Relaxed point defects in Pb3Ru3O10 (P23)

Each is one defect in a periodic cell, named by the atoms that it adds and removes. Nearby atoms may have rearranged, and its site needn't be the most stable one. Unless it was free, the lattice is the bulk crystal's, which may come from another functional.

One O vacancy (O39Pb12Ru12), relaxed in r2SCAN:
63
Lattice="9.4502 0 0 0 9.4502 0 0 0 9.4502" pbc="T T T"
O 2.775 6.163 0.011
O 6.677 3.356 0.057
O 8.471 1.015 1.021
O 1.021 8.471 1.015
Pb 1.269 1.269 1.269
O 4.701 1.958 1.41
O 4.766 7.478 1.414
Ru 4.766 9.439 1.404
O 4.72 4.757 1.457
Pb 8.271 8.265 1.582
O 1.41 4.701 1.958
O 7.998 4.8 1.988
Pb 7.144 2.324 2.331
Pb 2.331 7.144 2.324
O 6.163 0.011 2.775
O 3.371 9.429 2.797
Pb 6.178 6.109 2.897
Pb 3.059 3.059 3.059
O 9.429 2.797 3.371
Ru 9.444 4.739 3.354
O 0.057 6.677 3.356
O 9.396 9.405 3.393
O 1.958 1.41 4.701
O 4.757 1.457 4.72
O 7.999 4.738 4.73
O 7.459 7.938 4.728
O 4.73 7.999 4.738
Ru 3.354 9.444 4.739
Ru 6.127 9.391 4.709
O 7.478 1.414 4.766
Ru 9.439 1.404 4.766
O 1.457 4.72 4.757
O 1.988 7.998 4.8
Ru 9.438 8.031 4.793
Ru 9.391 4.709 6.127
Pb 2.897 6.178 6.109
O 0.011 2.775 6.163
Pb 6.109 2.897 6.178
O 9.449 6.656 6.161
O 9.388 9.411 6.156
O 3.356 0.057 6.677
O 6.161 9.449 6.656
Pb 2.324 2.331 7.144
Pb 7.057 7.057 7.057
O 7.938 4.728 7.459
O 1.414 4.766 7.478
O 4.728 7.459 7.938
O 4.8 1.988 7.998
O 4.738 4.73 7.999
Ru 4.793 9.438 8.031
Pb 8.265 1.582 8.271
Pb 1.582 8.271 8.265
O 1.015 1.021 8.471
O 2.797 3.371 9.429
Ru 4.739 3.354 9.444
O 9.405 3.393 9.396
Ru 1.404 4.766 9.439
Ru 8.031 4.793 9.438
Ru 4.709 6.127 9.391
O 6.656 6.161 9.449
O 9.411 6.156 9.388
O 3.393 9.396 9.405
O 6.156 9.388 9.411
